Relaxed structures from a DFT study of the reaction O-H* + ZrCl4 → O-ZrCl3* + HCl (first ligand exchange) on hydroxylated α-Al2O3(0001), with 15.3 bridging OH per nm²

They can include metastable forms and reference structures, such as a clean host or a free molecule. Learned potentials proposed many of the starting structures, and made any amorphous part.

A slab (Al49Cl3H20O84Zr), relaxed in r2SCAN+rVV10 with the first 35 atoms held:
157
Lattice="12.5758 0 0 -6.2879 10.891 0 0 0 22.5" pbc="T T F"
Al 0.001 0 6
Al 8.085 1.556 6
Al 3.594 3.112 6
Al -0.897 4.668 6
Al 7.187 6.224 6
Al 2.696 7.78 6
Al -1.796 9.335 6
O 11.002 0.59 6.137
O 1.299 1.069 6.137
O 3.871 1.453 6.137
O 6.511 2.146 6.137
O 9.383 2.625 6.137
O -0.621 3.009 6.137
O 2.019 3.702 6.137
O 4.892 4.181 6.137
O 7.464 4.565 6.137
O -2.472 5.258 6.137
O 0.401 5.737 6.137
O 2.972 6.121 6.137
O 5.612 6.814 6.137
O -4.091 7.293 6.137
O -1.519 7.677 6.137
O 1.121 8.369 6.137
O 3.994 8.848 6.137
O 6.565 9.233 6.137
O -3.37 9.925 6.137
O -0.498 10.404 6.137
O 2.074 10.788 6.137
Al 5.39 1.038 7.002
Al 0.899 2.594 7.002
Al 8.984 4.149 7.002
Al 4.492 5.705 7.002
Al 0.001 7.261 7.002
Al -4.49 8.817 7.002
Al 3.594 10.373 7.002
Al 2.695 0.517 7.281
Al 10.78 2.075 7.282
Al 6.291 3.63 7.281
Al 1.795 5.187 7.278
Al -2.695 6.742 7.281
Al 5.393 8.3 7.281
Al 0.899 9.857 7.28
O 4.279 0.066 8.284
O 6.789 0.558 8.282
O 9.599 0.933 8.278
O -0.214 1.623 8.283
O 2.298 2.116 8.275
O 5.109 2.489 8.279
O 7.868 3.175 8.282
O 10.382 3.666 8.278
O 0.612 4.049 8.283
O 3.376 4.733 8.28
O 5.888 5.224 8.277
O 8.699 5.597 8.278
O -1.116 6.292 8.279
O 1.399 6.786 8.279
O 4.206 7.154 8.277
O 6.971 7.845 8.275
O -3.091 8.338 8.276
O -0.284 8.714 8.283
O 2.477 9.403 8.28
O 4.994 9.897 8.277
O -4.772 10.268 8.275
Al 3.599 3.107 9.136
Al 2.697 7.786 9.144
Al 8.089 1.556 9.157
Al -0.911 4.666 9.157
Al 7.188 6.222 9.152
Al -1.802 9.336 9.155
Al -6.281 10.888 9.158
Al 5.393 1.032 9.619
Al 0.891 2.582 9.61
Al 8.976 4.147 9.621
Al 4.501 5.708 9.605
Al -0.012 7.281 9.601
Al -4.492 8.816 9.612
Al 3.603 10.382 9.613
O 5.801 6.706 10.45
O 8.367 0.125 10.46
O 11.192 0.486 10.468
O 1.12 0.958 10.461
O 3.866 1.673 10.46
O 6.692 2.031 10.475
O 9.201 2.521 10.474
O -0.601 3.243 10.482
O 2.204 3.598 10.454
O 4.691 4.077 10.477
O 7.449 4.782 10.463
O -2.282 5.134 10.464
O 0.204 5.657 10.457
O 2.965 6.34 10.458
O 8.295 7.179 10.453
O -1.524 7.897 10.47
O 1.309 8.252 10.481
O 3.821 8.739 10.45
O 6.571 9.459 10.461
O -3.18 9.811 10.463
O -0.672 10.287 10.48
Al 1.768 5.193 11.265
Al 2.7 0.504 11.408
Al 10.791 2.08 11.41
Al 6.288 3.627 11.41
Al -2.724 6.72 11.378
Al 5.419 8.305 11.401
Al 0.924 9.859 11.382
Al 12.561 0.021 11.733
Al 8.067 1.58 11.733
Al 3.576 3.107 11.697
Al 7.145 6.238 11.726
Al 2.749 7.82 11.715
Al -1.811 9.336 11.723
Al -0.882 4.688 11.754
O 4.259 7.323 12.521
O 6.937 0.427 12.607
O 9.606 1.109 12.577
O -0.415 1.54 12.628
O 2.424 2.021 12.557
O 5.093 2.669 12.576
O 7.646 3.095 12.631
O -2.004 3.557 12.623
O 3.16 4.692 12.621
O 5.987 5.122 12.583
O 8.672 5.742 12.552
O -1.416 6.183 12.608
O 6.779 7.768 12.614
O -2.966 8.222 12.582
H 7.541 8.37 12.644
O -0.257 8.808 12.614
O 2.286 9.327 12.601
O 5.135 9.786 12.588
O -4.762 10.446 12.576
O -2.208 10.854 12.624
H 4.816 0.594 12.672
H 0.349 2.135 12.689
H 8.38 3.731 12.672
O 0.682 4.39 12.652
H 3.954 5.271 12.658
O 1.635 6.723 12.694
H 3.031 9.949 12.661
H 0.843 7.288 12.769
H -0.847 6.909 12.87
H 7.31 0.174 13.455
H 9.779 1.337 13.49
H 2.566 1.878 13.498
H 5.255 2.849 13.502
H -1.651 3.304 13.481
H 6.238 4.926 13.489
H 8.889 5.92 13.466
H 4.373 7.31 13.477
H -2.733 8.001 13.486
H -0.15 9.162 13.502
H 5.42 9.506 13.461
H -4.601 10.669 13.493
Zr 1.666 5.049 14.251
Cl 3.672 6.023 15.317
Cl 0.024 6.324 15.444
Cl 1.696 2.97 15.482

A slab (Al49Cl3H20O84Zr), relaxed in r2SCAN+rVV10 with the first 35 atoms held:
157
Lattice="12.5758 0 0 -6.2879 10.891 0 0 0 22.5" pbc="T T F"
Al 0.001 0 6
Al 8.085 1.556 6
Al 3.594 3.112 6
Al -0.897 4.668 6
Al 7.187 6.224 6
Al 2.696 7.78 6
Al -1.796 9.335 6
O 11.002 0.59 6.137
O 1.299 1.069 6.137
O 3.871 1.453 6.137
O 6.511 2.146 6.137
O 9.383 2.625 6.137
O -0.621 3.009 6.137
O 2.019 3.702 6.137
O 4.892 4.181 6.137
O 7.464 4.565 6.137
O -2.472 5.258 6.137
O 0.401 5.737 6.137
O 2.972 6.121 6.137
O 5.612 6.814 6.137
O -4.091 7.293 6.137
O -1.519 7.677 6.137
O 1.121 8.369 6.137
O 3.994 8.848 6.137
O 6.565 9.233 6.137
O -3.37 9.925 6.137
O -0.498 10.404 6.137
O 2.074 10.788 6.137
Al 5.39 1.038 7.002
Al 0.899 2.594 7.002
Al 8.984 4.149 7.002
Al 4.492 5.705 7.002
Al 0.001 7.261 7.002
Al -4.49 8.817 7.002
Al 3.594 10.373 7.002
Al 2.694 0.516 7.282
Al 10.778 2.072 7.282
Al 6.292 3.63 7.281
Al 1.797 5.19 7.277
Al -2.695 6.744 7.28
Al 5.391 8.299 7.281
Al 0.899 9.855 7.282
O 4.273 0.069 8.286
O 6.786 0.56 8.28
O 9.597 0.933 8.281
O -0.216 1.623 8.285
O 2.295 2.117 8.284
O 5.105 2.489 8.282
O 7.871 3.174 8.283
O 10.386 3.664 8.28
O 0.613 4.044 8.283
O 3.378 4.73 8.277
O 5.893 5.222 8.276
O 8.703 5.596 8.278
O -1.115 6.291 8.276
O 1.4 6.785 8.277
O 4.211 7.155 8.272
O 6.974 7.843 8.277
O -3.093 8.341 8.276
O -0.286 8.715 8.279
O 2.476 9.403 8.276
O 4.992 9.895 8.277
O -4.777 10.27 8.279
Al 3.598 3.112 9.14
Al -0.905 4.669 9.142
Al 8.085 1.55 9.16
Al 7.196 6.221 9.152
Al 2.701 7.789 9.151
Al -1.801 9.336 9.16
Al 6.286 10.886 9.155
Al 5.387 1.034 9.62
Al 0.892 2.583 9.607
Al 8.98 4.14 9.619
Al 4.512 5.708 9.596
Al -0.009 7.282 9.605
Al -4.494 8.812 9.614
Al 3.587 10.373 9.62
O 0.211 5.634 10.446
O 2.986 6.345 10.429
O 5.811 6.696 10.447
O 8.354 0.12 10.465
O 11.185 0.476 10.473
O 1.103 0.961 10.474
O 3.851 1.683 10.471
O 6.69 2.035 10.472
O 9.204 2.517 10.478
O -0.599 3.226 10.498
O 2.198 3.613 10.47
O 4.698 4.078 10.475
O 7.462 4.781 10.465
O -2.279 5.134 10.459
O 8.307 7.18 10.461
O -1.528 7.902 10.457
O 1.306 8.252 10.467
O 3.803 8.737 10.456
O 6.558 9.447 10.46
O -3.193 9.812 10.469
O -0.69 10.297 10.474
Al 1.808 5.249 11.26
Al 2.678 0.51 11.396
Al 10.784 2.063 11.419
Al 6.296 3.626 11.407
Al -2.689 6.737 11.389
Al 5.388 8.274 11.391
Al 0.899 9.85 11.404
Al 8.06 1.572 11.737
Al 3.589 3.122 11.702
Al -0.906 4.684 11.711
Al 7.174 6.236 11.724
Al 2.672 7.794 11.745
Al -1.822 9.362 11.739
Al 6.245 10.861 11.728
O 4.231 7.301 12.507
O 4.037 0.007 12.618
O 6.923 0.443 12.602
O 9.598 1.105 12.574
O 2.353 2.08 12.574
O 5.095 2.654 12.576
O 7.652 3.095 12.631
O -1.988 3.554 12.623
O 0.705 4.318 12.644
O 6.016 5.117 12.587
H 3.991 5.256 12.633
O 8.715 5.752 12.561
O -1.303 6.203 12.584
O 1.61 6.608 12.621
H -0.601 6.873 12.637
O 6.77 7.752 12.615
O -2.939 8.216 12.611
O -0.277 8.866 12.562
O 2.264 9.313 12.626
O 5.113 9.741 12.59
O -4.773 10.449 12.568
H 4.788 0.621 12.671
O -0.47 1.45 12.679
H 1.06 3.408 12.665
H 8.389 3.727 12.669
O 3.207 4.664 12.655
H 7.524 8.362 12.653
H 3.026 9.915 12.667
H 0.356 1.898 12.877
H 7.245 0.175 13.466
H 9.783 1.286 13.495
H 2.56 1.946 13.508
H 5.25 2.857 13.499
H -1.675 3.332 13.503
H 6.29 4.904 13.482
H 8.89 5.973 13.476
H 4.382 7.341 13.456
H -2.589 7.957 13.468
H -0.078 8.967 13.494
H 5.407 9.466 13.461
H -4.574 10.593 13.492
Zr 1.75 5.516 14.257
Cl 1.703 3.295 15.347
Cl 3.708 6.335 15.41
Cl 0.048 6.615 15.528
